Relaxed structures from a DFT study of an O vacancy near the interface of amorphous HfO2 on amorphous In3GaZn2O8

They can include metastable forms and reference structures, such as a clean host or a free molecule. Learned potentials proposed many of the starting structures, and made any amorphous part.

A periodic cell (Ga10Hf40In30O159Zn20), relaxed in r2SCAN:
259
Lattice="11 0 0 0 11 0 0 0 26.6804" pbc="T T T"
O 4.284 5.697 0.296
In 1.707 9.252 0.294
O 5.039 10.959 0.478
Ga 0.802 4.059 0.739
O 3.463 8.23 0.695
O 10.463 5.355 0.854
In 9.587 1.805 0.959
Zn 5.032 1.832 1.072
O 0.4 7.736 1.098
O 6.953 5.262 1.414
Zn 6.882 7.368 1.422
O 8.833 7.311 1.531
O 7.4 9.633 1.46
In 9.611 9.347 1.811
O 0.513 2.593 1.877
O 0.694 10.169 1.919
O 1.905 5.005 2.001
In 4.823 9.485 1.976
In 3.651 6.451 2.105
In 1.782 0.946 2.186
In 8.848 5.245 2.311
Zn 7.225 0.344 2.378
O 3.523 2.139 2.393
Ga 0.728 6.439 2.409
O 9.228 0.364 2.475
O 6.358 2.198 2.53
Zn 5.921 4.067 2.499
O 9.082 3.176 2.735
O 5.369 7.575 2.738
O 3.117 10.384 2.975
Zn 3.001 3.758 3.343
O 2.122 7.302 3.29
O 4.568 4.983 3.476
O 10.502 5.845 3.646
O 5.78 10.634 3.567
Zn 4.307 0.878 3.783
In 1.563 9.198 3.803
O 10.278 9.033 3.896
Zn 7.733 2.399 3.963
In 10.933 3.436 3.965
O 0.694 1.286 4.204
O 7.869 5.595 4.213
In 9.973 0.087 4.535
In 5.758 6.553 4.663
In 9.241 7.34 4.707
O 8.018 0.653 4.937
O 1.834 3.798 4.884
O 7.271 8.05 4.912
O 3.539 1.386 5.427
In 6.652 9.905 5.373
O 7.039 3.063 5.667
O 9.764 3.653 5.663
Ga 8.06 4.635 5.841
O 3.871 6.868 5.758
O 1.894 9.141 5.865
In 1.565 1.445 6.176
In 2.612 5.225 6.228
O 6.296 5.451 6.357
O 4.757 9.701 6.413
O 10.76 0.127 6.525
O 9.892 8.003 6.572
Ga 3.421 8.41 6.637
Ga 4.254 0.439 6.835
In 7.66 1.424 6.945
Zn 5.479 3.557 6.852
Zn 0.321 9.236 6.979
O 7.515 10.35 7.236
O 5.587 1.547 7.422
O 8.786 5.368 7.434
O 0.993 5.568 7.442
O 3.79 4.147 7.519
In 10.533 4.029 7.677
O 2.737 0.455 7.859
Ga 9.142 7.105 7.943
O 0.848 2.354 7.966
O 9.068 2.325 8.139
Zn 6.47 6.033 8.145
O 2.989 8.098 8.473
In 10.382 0.626 8.575
O 6.361 4.058 8.807
O 7.547 7.585 8.789
O 0.56 9.778 8.894
Zn 1.399 6.691 8.968
In 7.065 9.715 9.128
O 10.405 7.024 9.29
Zn 5.41 1.291 9.396
Zn 2.155 2.076 9.375
In 2.664 10.008 9.426
In 4.357 4.465 9.539
O 4.916 10.364 9.659
O 7.269 1.111 9.753
In 8.006 3.327 9.795
O 10.029 4.261 9.823
O 5.335 6.413 9.756
O 9.123 10.022 9.769
O 4.031 2.459 9.927
O 2.681 5.661 10.195
Ga 10.556 8.789 10.272
O 10.475 1.204 10.576
In 3.733 7.431 10.588
O 2.34 0.53 10.781
Ga 9.807 5.913 10.811
O 1.282 7.922 10.771
In 6.994 7.076 11.012
O 1.672 3.018 11.203
O 8.011 5.275 11.232
O 6.666 9.133 11.209
In 8.566 0.526 11.257
O 9.194 7.668 11.338
In 10.623 3.07 11.592
Ga 5.127 10.124 11.605
O 3.511 9.138 11.714
O 8.504 2.664 11.803
Zn 0.791 0.405 11.88
In 3.595 1.973 11.953
O 4.061 4.099 12.135
In 2.066 4.875 12.074
O 10.881 5.234 12.223
O 10.865 9.717 12.208
O 5.463 0.901 12.28
O 5.314 6.833 12.483
In 1.388 8.318 12.812
Zn 8.126 4.222 12.942
In 9.175 8.686 13.128
O 8.233 10.67 13.122
Ga 5.027 5.178 13.217
O 10.824 1.622 13.259
O 2.307 6.494 13.479
O 2.619 1.018 13.591
O 5.267 9.88 13.719
O 6.445 4.181 13.796
Zn 5.858 8.03 13.949
O 1.325 3.91 13.955
O 10.71 7.462 13.985
O 7.714 7.644 14.09
Hf 6.414 0.479 14.188
Zn 3.428 10.351 14.306
Zn 9.762 0.446 14.373
O 9.351 4.433 14.468
Hf 0.113 5.546 14.464
Hf 1.271 2.058 14.696
O 2.196 8.834 14.738
O 4.361 5.355 14.997
O 5.281 1.959 15.075
O 8.167 0.723 15.344
Hf 3.117 6.979 15.363
O 0.422 0.176 15.479
Zn 8.395 6.749 15.593
Hf 5.818 3.95 15.743
O 4.867 8.015 15.655
O 1.549 5.876 16.025
O 2.699 2.324 16.098
O 5.998 10.807 16.182
O 3.174 10.724 16.271
O 7.448 2.862 16.434
O 7.052 5.445 16.38
O 10.075 5.928 16.354
O 0.199 3.253 16.459
Hf 9.197 3.887 16.481
Hf 1.386 9.835 16.62
Hf 4.386 1.237 16.826
O 7.64 7.974 17.02
Hf 5.797 8.957 17.164
Hf 7.753 0.946 17.28
O 4.708 3.425 17.339
O 2.499 7.909 17.327
O 10.789 8.439 17.322
O 9.419 10.742 17.646
Hf 1.917 3.244 17.694
Hf 0.699 6.662 17.728
O 9.264 2.158 18.144
O 8.722 4.692 18.207
O 5.927 1.286 18.332
Hf 7.063 6.075 18.332
Hf 8.991 8.863 18.331
O 5.332 7.394 18.41
O 1.281 10.786 18.418
O 4.496 9.903 18.487
O 7.206 10.024 18.539
O 3.276 1.904 18.602
O 1.938 5.03 18.615
O 0.758 2.294 19.021
Hf 10.474 0.604 19.174
O 6.016 4.828 19.314
Hf 5.213 3.029 19.422
O 10.665 5.795 19.432
Hf 3.6 8.159 19.363
Hf 9.958 3.654 19.541
O 8.362 7.206 19.467
O 1.436 7.677 19.664
O 10.011 9.519 19.952
Hf 5.872 10.704 20.025
Hf 2.49 0.699 20.074
O 6.795 2.463 20.499
O 3.562 6.493 20.531
Hf 1.476 5.716 20.615
O 4.472 1.045 20.684
O 9.766 1.91 20.68
O 8.622 4.504 20.717
O 2.668 9.706 20.66
O 5.028 9.024 20.876
O 0.617 0.208 20.95
O 4.244 3.695 21.098
O 0.378 3.988 21.098
Hf 9.259 6.341 21.157
Hf 0.666 9.082 21.171
O 7.278 10.644 21.391
O 2.244 1.95 21.688
O 0.078 6.975 21.802
Hf 7.428 3.477 22.031
Hf 0.256 2.105 22.128
O 8.008 7.604 22.069
Hf 4.353 5.502 22.184
O 6.366 5.199 22.375
O 2.221 5.642 22.493
Hf 4.106 2.16 22.64
Hf 3.877 9.13 22.596
Hf 8.186 9.522 22.663
O 1.94 8.556 22.771
O 10.214 9.388 22.751
O 8.828 5.346 23.048
O 4.137 0.043 23.076
O 6.146 2.339 23.235
O 8.899 2.589 23.235
O 4.761 7.346 23.202
O 4.003 4.062 23.582
O 0.583 0.652 23.711
O 0.432 3.226 23.813
Hf 7.232 6.573 23.807
Hf 1.334 6.864 23.827
O 7.246 8.633 24.235
O 8.616 10.906 24.211
O 3.209 1.859 24.544
Hf 9.714 4.18 24.536
Hf 7.508 1.665 24.667
Hf 10.493 10.214 24.698
O 3.77 9.175 24.802
O 6.118 0.159 24.884
O 10.908 5.891 24.856
O 5.73 5.78 24.985
O 2.783 6.288 25.006
Hf 4.1 0.108 25.242
O 0.58 8.478 25.216
Hf 1.158 1.847 25.298
O 7.989 3.507 25.414
O 8.393 6.24 25.456
Hf 3.83 4.264 25.571
Hf 4.462 7.357 25.605
Hf 7.253 9.874 26.085
O 10.809 0.519 26.19
O 10.553 3.075 26.163
O 9.261 9.12 26.178
O 5.262 3.096 26.316
O 2.123 3.503 26.256
Zn 6.714 4.641 26.302
Hf 10.011 7.091 26.338
O 2.349 0.263 26.409
O 6.044 8.242 26.521
O 7.915 0.947 26.59

A periodic cell (Ga10Hf40In30O159Zn20, charge +2), relaxed in r2SCAN:
259
Lattice="11 0 0 0 11 0 0 0 26.6804" pbc="T T T"
O 4.308 5.724 0.316
In 1.703 9.242 0.266
O 5.061 10.988 0.497
Ga 0.814 4.072 0.733
O 3.456 8.249 0.711
O 10.477 5.373 0.887
In 9.602 1.822 0.951
Zn 5.058 1.857 1.08
O 0.386 7.765 1.117
O 6.976 5.279 1.423
Zn 6.881 7.367 1.424
O 7.39 9.649 1.479
O 8.83 7.326 1.583
In 9.592 9.37 1.788
O 0.559 2.6 1.899
O 0.675 10.197 1.895
In 1.85 0.94 2.008
O 1.918 5.042 1.966
In 4.843 9.497 1.957
In 3.636 6.494 2.104
Zn 7.195 0.396 2.317
In 8.86 5.237 2.325
O 3.556 2.132 2.411
Ga 0.712 6.441 2.404
O 9.209 0.387 2.464
O 6.408 2.26 2.507
Zn 5.906 4.107 2.477
O 9.12 3.175 2.757
O 5.361 7.596 2.753
O 3.106 10.392 2.926
Zn 3.007 3.781 3.25
O 2.094 7.319 3.3
O 4.571 5.014 3.477
O 5.749 10.691 3.552
O 10.482 5.892 3.65
In 1.518 9.232 3.699
Zn 4.21 0.843 3.844
O 10.245 9.075 3.891
Zn 7.721 2.433 3.974
In 10.976 3.368 3.97
O 0.688 1.247 4.233
O 7.861 5.602 4.229
In 9.917 0.129 4.487
In 9.201 7.358 4.633
In 5.74 6.579 4.665
O 1.849 3.905 4.759
O 7.974 0.68 4.933
O 7.254 8.087 4.873
In 6.607 9.934 5.329
O 3.477 1.304 5.514
O 9.762 3.62 5.624
O 7.026 3.084 5.694
O 3.812 6.925 5.703
Ga 8.061 4.635 5.846
O 1.838 9.332 5.76
In 2.622 5.23 6.149
In 1.519 1.098 6.216
O 6.3 5.508 6.365
O 4.733 9.689 6.394
O 10.605 0.063 6.493
O 9.883 7.867 6.529
Ga 3.318 8.475 6.563
Ga 4.242 0.397 6.944
Zn 5.476 3.586 6.903
Zn 0.238 9.179 6.873
In 7.629 1.419 6.958
O 7.469 10.34 7.199
O 5.557 1.573 7.409
O 0.99 5.473 7.373
O 3.804 4.274 7.529
O 8.795 5.245 7.469
In 10.566 3.929 7.631
O 2.709 0.295 7.941
O 0.836 2.219 7.927
Ga 9.163 6.974 7.919
O 9.084 2.306 8.106
Zn 6.349 6.06 8.168
O 2.777 8.102 8.312
In 10.333 0.596 8.58
O 0.433 9.744 8.739
O 6.31 4.098 8.834
Zn 1.491 6.655 8.803
O 7.58 7.52 8.765
In 6.992 9.653 9.061
Zn 2.144 1.933 9.338
O 10.483 6.974 9.261
Zn 5.413 1.349 9.411
In 4.272 4.505 9.582
In 2.526 9.815 9.571
O 4.987 10.415 9.57
O 7.279 1.23 9.678
In 8.014 3.386 9.742
O 9.028 10.029 9.741
O 10.066 4.235 9.795
O 5.261 6.441 9.821
O 3.974 2.469 9.876
Ga 10.415 8.758 10.067
O 2.573 5.816 10.263
O 10.457 1.088 10.624
O 2.259 0.489 10.789
Ga 9.851 5.889 10.808
O 1.058 8.514 10.935
In 7.027 7.047 10.969
In 3.815 7.248 11.148
O 6.624 9.063 11.132
In 8.47 0.576 11.226
O 1.677 3.025 11.172
O 8.06 5.285 11.209
O 9.239 7.702 11.305
Ga 5.155 10.156 11.512
In 10.63 3.011 11.555
O 3.549 9.197 11.559
O 8.508 2.691 11.744
In 3.547 1.958 11.911
Zn 0.762 0.346 11.982
O 4.066 4.159 12.027
In 2.024 4.86 12.109
O 5.42 0.909 12.217
O 10.87 5.2 12.228
O 5.427 6.791 12.537
Zn 8.138 4.19 12.933
In 1.202 8.378 12.972
O 10.762 10.004 13.045
O 7.998 10.639 12.975
In 9.088 8.717 13.113
Ga 5.036 5.12 13.227
O 2.601 6.701 13.211
O 10.824 1.744 13.317
O 2.596 1.037 13.578
O 5.23 9.877 13.68
O 6.448 4.12 13.759
O 1.403 4.002 13.982
O 10.637 7.344 13.953
Zn 5.892 8.069 13.982
O 7.719 7.613 14.093
Hf 6.429 0.437 14.165
Zn 3.422 10.397 14.31
Zn 9.914 0.322 14.376
O 9.302 4.382 14.495
Hf 0.023 5.468 14.511
Hf 1.281 2.108 14.73
O 2.199 8.848 14.772
O 4.361 5.326 14.974
O 5.28 1.936 15.054
O 8.252 0.534 15.29
Hf 3.161 7.01 15.317
O 0.531 0.297 15.612
Zn 8.395 6.727 15.612
Hf 5.844 3.905 15.726
O 4.899 8.006 15.662
O 1.536 5.984 15.923
O 2.748 2.348 16.109
O 6.036 10.793 16.171
O 7.484 2.765 16.339
O 3.231 10.713 16.282
O 0.238 3.31 16.43
O 7.085 5.38 16.387
O 10.061 5.895 16.391
Hf 9.18 3.844 16.526
Hf 1.431 9.861 16.66
Hf 4.428 1.235 16.83
O 7.655 7.946 17.024
Hf 7.797 0.876 17.223
Hf 5.821 8.952 17.188
O 4.793 3.406 17.35
O 2.554 7.895 17.335
O 10.825 8.435 17.314
Hf 1.94 3.232 17.709
Hf 0.739 6.663 17.707
O 9.46 10.714 17.658
O 9.299 2.148 18.101
O 8.696 4.649 18.248
O 5.979 1.264 18.327
Hf 7.062 6.054 18.344
Hf 9.022 8.832 18.333
O 5.35 7.379 18.414
O 4.524 9.894 18.505
O 7.238 9.997 18.527
O 1.328 10.769 18.466
O 3.311 1.906 18.616
O 1.965 5.039 18.578
O 0.768 2.284 19.011
Hf 10.499 0.592 19.181
Hf 5.249 3.007 19.432
O 6.031 4.822 19.362
O 10.684 5.779 19.426
Hf 3.619 8.145 19.364
O 8.368 7.184 19.471
Hf 9.973 3.642 19.553
O 1.456 7.672 19.661
O 10.036 9.496 19.956
Hf 5.909 10.7 20.027
Hf 2.527 0.684 20.085
O 6.828 2.444 20.51
O 3.574 6.479 20.536
Hf 1.49 5.713 20.608
O 4.506 1.036 20.695
O 9.788 1.896 20.677
O 2.695 9.69 20.684
O 8.667 4.492 20.764
O 5.059 9.026 20.894
O 0.641 0.203 20.961
O 4.282 3.681 21.12
O 0.416 3.97 21.091
Hf 9.27 6.347 21.16
Hf 0.686 9.075 21.177
O 7.323 10.65 21.384
O 2.269 1.942 21.694
O 0.092 6.97 21.802
Hf 7.424 3.48 22.035
Hf 0.284 2.098 22.116
O 8.016 7.61 22.08
Hf 4.363 5.494 22.189
O 6.377 5.211 22.391
O 2.229 5.637 22.498
Hf 3.889 9.136 22.595
Hf 4.122 2.157 22.652
Hf 8.194 9.524 22.671
O 1.948 8.551 22.788
O 10.22 9.392 22.765
O 4.163 0.042 23.095
O 8.841 5.372 23.079
O 8.89 2.601 23.25
O 4.754 7.353 23.232
O 6.156 2.345 23.26
O 4.008 4.061 23.601
O 0.602 0.65 23.717
O 0.431 3.224 23.817
Hf 7.24 6.583 23.814
Hf 1.343 6.857 23.824
O 8.616 10.911 24.235
O 7.247 8.641 24.255
Hf 9.717 4.188 24.533
O 3.204 1.843 24.555
Hf 7.516 1.68 24.679
Hf 10.497 10.228 24.694
O 3.745 9.193 24.834
O 6.122 0.17 24.903
O 10.912 5.899 24.879
O 5.736 5.791 24.996
O 2.784 6.292 25.031
O 0.576 8.488 25.226
Hf 4.114 0.116 25.256
Hf 1.166 1.874 25.282
O 8.02 3.505 25.455
O 8.383 6.257 25.492
Hf 3.846 4.291 25.586
Hf 4.465 7.37 25.598
Hf 7.256 9.88 26.088
O 10.828 0.542 26.193
O 10.576 3.101 26.187
O 9.267 9.134 26.207
O 5.277 3.124 26.337
O 2.149 3.499 26.274
Zn 6.739 4.665 26.301
Hf 10.012 7.094 26.349
O 2.372 0.298 26.496
O 7.919 0.952 26.619
O 6.028 8.269 26.554

A periodic cell (Ga10Hf40In30O159Zn20, charge +1, net moment 1 μB), relaxed in r2SCAN:
259
Lattice="11 0 0 0 11 0 0 0 26.6804" pbc="T T T"
O 4.294 5.708 0.308
In 1.707 9.248 0.288
O 5.055 10.966 0.495
Ga 0.81 4.063 0.744
O 3.461 8.236 0.71
O 10.477 5.366 0.877
In 9.597 1.808 0.96
Zn 5.052 1.841 1.075
O 0.394 7.75 1.109
O 6.964 5.267 1.425
Zn 6.886 7.368 1.426
O 7.407 9.635 1.473
O 8.836 7.316 1.554
In 9.615 9.354 1.809
O 0.537 2.592 1.889
O 0.699 10.174 1.926
O 1.911 5.011 2.006
In 4.836 9.484 1.974
In 1.824 0.938 2.097
In 3.65 6.462 2.111
In 8.858 5.246 2.321
Zn 7.223 0.359 2.356
O 3.544 2.14 2.4
Ga 0.726 6.441 2.409
O 9.232 0.371 2.479
O 6.385 2.217 2.525
Zn 5.92 4.076 2.495
O 9.105 3.178 2.747
O 5.371 7.578 2.752
O 3.124 10.386 2.967
Zn 3.007 3.761 3.328
O 2.118 7.307 3.296
O 4.574 4.989 3.482
O 5.783 10.651 3.567
O 10.503 5.864 3.655
Zn 4.287 0.867 3.796
In 1.564 9.209 3.784
O 10.281 9.048 3.903
Zn 7.744 2.4 3.965
In 10.956 3.413 3.965
O 0.705 1.276 4.215
O 7.879 5.6 4.221
In 9.975 0.099 4.527
In 5.763 6.556 4.666
In 9.244 7.346 4.696
O 8.024 0.655 4.941
O 1.844 3.821 4.864
O 7.277 8.057 4.907
O 3.534 1.374 5.445
In 6.652 9.911 5.362
O 7.053 3.063 5.67
O 9.78 3.646 5.655
Ga 8.074 4.632 5.84
O 3.868 6.872 5.756
O 1.892 9.161 5.849
In 1.564 1.384 6.187
In 2.619 5.223 6.224
O 6.304 5.452 6.352
O 4.759 9.698 6.4
O 10.746 0.106 6.525
O 9.899 7.986 6.563
Ga 3.413 8.416 6.63
Ga 4.259 0.429 6.853
In 7.663 1.419 6.95
Zn 5.489 3.555 6.851
Zn 0.322 9.221 6.977
O 7.511 10.346 7.226
O 5.591 1.546 7.416
O 8.798 5.354 7.43
O 1.005 5.558 7.444
O 3.804 4.155 7.513
In 10.547 4.017 7.671
O 2.737 0.419 7.867
Ga 9.149 7.093 7.938
O 0.856 2.335 7.954
O 9.081 2.317 8.129
Zn 6.469 6.028 8.141
O 2.986 8.092 8.46
In 10.383 0.614 8.577
O 6.367 4.049 8.8
O 7.553 7.577 8.777
O 0.56 9.769 8.887
Zn 1.41 6.692 8.966
In 7.067 9.707 9.117
O 10.413 7.02 9.282
Zn 5.422 1.297 9.399
Zn 2.151 2.057 9.375
In 4.359 4.456 9.539
In 2.667 9.979 9.454
O 4.94 10.369 9.635
O 7.283 1.119 9.737
O 5.341 6.403 9.749
In 8.017 3.329 9.786
O 10.037 4.256 9.812
O 9.122 10.022 9.755
O 4.029 2.452 9.917
O 2.684 5.657 10.193
Ga 10.554 8.787 10.268
O 10.479 1.2 10.571
In 3.75 7.401 10.62
O 2.336 0.527 10.777
Ga 9.813 5.909 10.802
O 1.286 7.926 10.767
In 7.001 7.069 11.008
O 1.674 3.015 11.193
O 8.016 5.271 11.217
O 6.67 9.124 11.195
In 8.568 0.529 11.251
O 9.195 7.665 11.327
In 10.626 3.067 11.592
Ga 5.139 10.127 11.588
O 3.517 9.152 11.65
O 8.509 2.666 11.792
Zn 0.792 0.403 11.887
In 3.595 1.97 11.95
O 4.064 4.099 12.118
In 2.063 4.867 12.075
O 10.881 5.231 12.212
O 10.855 9.713 12.192
O 5.465 0.9 12.262
O 5.299 6.835 12.464
In 1.364 8.307 12.813
Zn 8.126 4.22 12.936
In 9.162 8.687 13.118
O 8.226 10.67 13.106
Ga 5.02 5.179 13.212
O 10.819 1.617 13.255
O 2.317 6.497 13.46
O 2.614 1.018 13.583
O 5.253 9.878 13.696
O 6.443 4.189 13.782
O 1.315 3.907 13.946
Zn 5.848 8.03 13.944
O 10.695 7.457 13.975
O 7.702 7.633 14.07
Hf 6.404 0.471 14.19
Zn 3.421 10.355 14.312
Zn 9.754 0.453 14.379
O 9.347 4.428 14.462
Hf 0.101 5.54 14.464
Hf 1.268 2.056 14.7
O 2.191 8.835 14.722
O 4.359 5.356 14.988
O 5.274 1.958 15.06
O 8.155 0.675 15.346
Hf 3.112 6.982 15.357
O 0.418 0.177 15.475
Zn 8.382 6.752 15.588
O 4.862 8.017 15.648
Hf 5.819 3.946 15.733
O 1.54 5.881 16.014
O 2.696 2.333 16.096
O 5.973 10.804 16.175
O 10.066 5.928 16.349
O 3.161 10.73 16.27
O 7.454 2.847 16.405
O 7.056 5.434 16.377
O 0.19 3.251 16.452
Hf 9.188 3.89 16.483
Hf 1.378 9.836 16.626
Hf 4.381 1.241 16.823
O 7.632 7.972 17.016
Hf 5.788 8.956 17.165
Hf 7.75 0.941 17.282
O 4.725 3.418 17.334
O 2.488 7.913 17.317
O 10.78 8.438 17.321
Hf 1.903 3.244 17.695
Hf 0.695 6.663 17.725
O 9.415 10.741 17.652
O 9.252 2.158 18.148
O 8.713 4.69 18.213
O 5.924 1.283 18.331
Hf 7.055 6.072 18.332
Hf 8.984 8.861 18.332
O 5.322 7.39 18.405
O 1.274 10.787 18.421
O 4.488 9.901 18.491
O 7.198 10.022 18.534
O 3.271 1.911 18.602
O 1.93 5.03 18.612
O 0.747 2.295 19.023
Hf 10.465 0.604 19.181
O 6.012 4.827 19.321
Hf 5.209 3.027 19.423
O 10.659 5.797 19.436
Hf 3.596 8.158 19.369
Hf 9.949 3.655 19.547
O 8.349 7.206 19.469
O 1.435 7.678 19.664
O 10.008 9.515 19.954
Hf 5.866 10.701 20.026
Hf 2.486 0.7 20.073
O 6.79 2.458 20.502
O 3.557 6.49 20.538
Hf 1.47 5.718 20.617
O 4.466 1.043 20.687
O 9.76 1.912 20.688
O 8.62 4.507 20.731
O 2.661 9.707 20.668
O 5.019 9.022 20.881
O 0.612 0.211 20.954
O 4.249 3.694 21.109
O 0.376 3.987 21.102
Hf 9.252 6.349 21.158
Hf 0.661 9.083 21.174
O 7.272 10.641 21.393
O 2.243 1.95 21.691
O 0.073 6.979 21.805
Hf 7.416 3.477 22.032
Hf 0.256 2.107 22.125
O 8.002 7.611 22.078
Hf 4.348 5.501 22.19
O 6.362 5.205 22.385
O 2.216 5.642 22.5
Hf 4.102 2.158 22.645
Hf 3.869 9.136 22.6
Hf 8.177 9.527 22.672
O 1.933 8.559 22.78
O 10.206 9.395 22.76
O 4.144 0.044 23.09
O 8.828 5.358 23.062
O 6.141 2.342 23.248
O 8.886 2.597 23.246
O 4.746 7.354 23.22
O 3.997 4.061 23.592
O 0.584 0.654 23.718
O 0.423 3.227 23.82
Hf 7.233 6.577 23.813
Hf 1.333 6.865 23.831
O 8.607 10.911 24.229
O 7.241 8.636 24.251
Hf 9.708 4.187 24.539
O 3.197 1.849 24.551
Hf 7.503 1.676 24.678
Hf 10.489 10.221 24.699
O 3.748 9.187 24.826
O 6.113 0.167 24.9
O 10.905 5.897 24.869
O 5.728 5.788 24.992
O 2.779 6.293 25.023
O 0.577 8.486 25.226
Hf 4.102 0.114 25.257
Hf 1.155 1.863 25.294
O 7.998 3.509 25.439
O 8.387 6.244 25.475
Hf 3.836 4.277 25.58
Hf 4.459 7.366 25.606
Hf 7.253 9.879 26.093
O 10.821 0.525 26.198
O 10.559 3.088 26.179
O 9.262 9.125 26.194
O 5.268 3.105 26.323
O 2.132 3.506 26.265
Zn 6.721 4.657 26.307
Hf 10.011 7.095 26.346
O 2.365 0.292 26.479
O 6.034 8.255 26.545
O 7.915 0.95 26.61
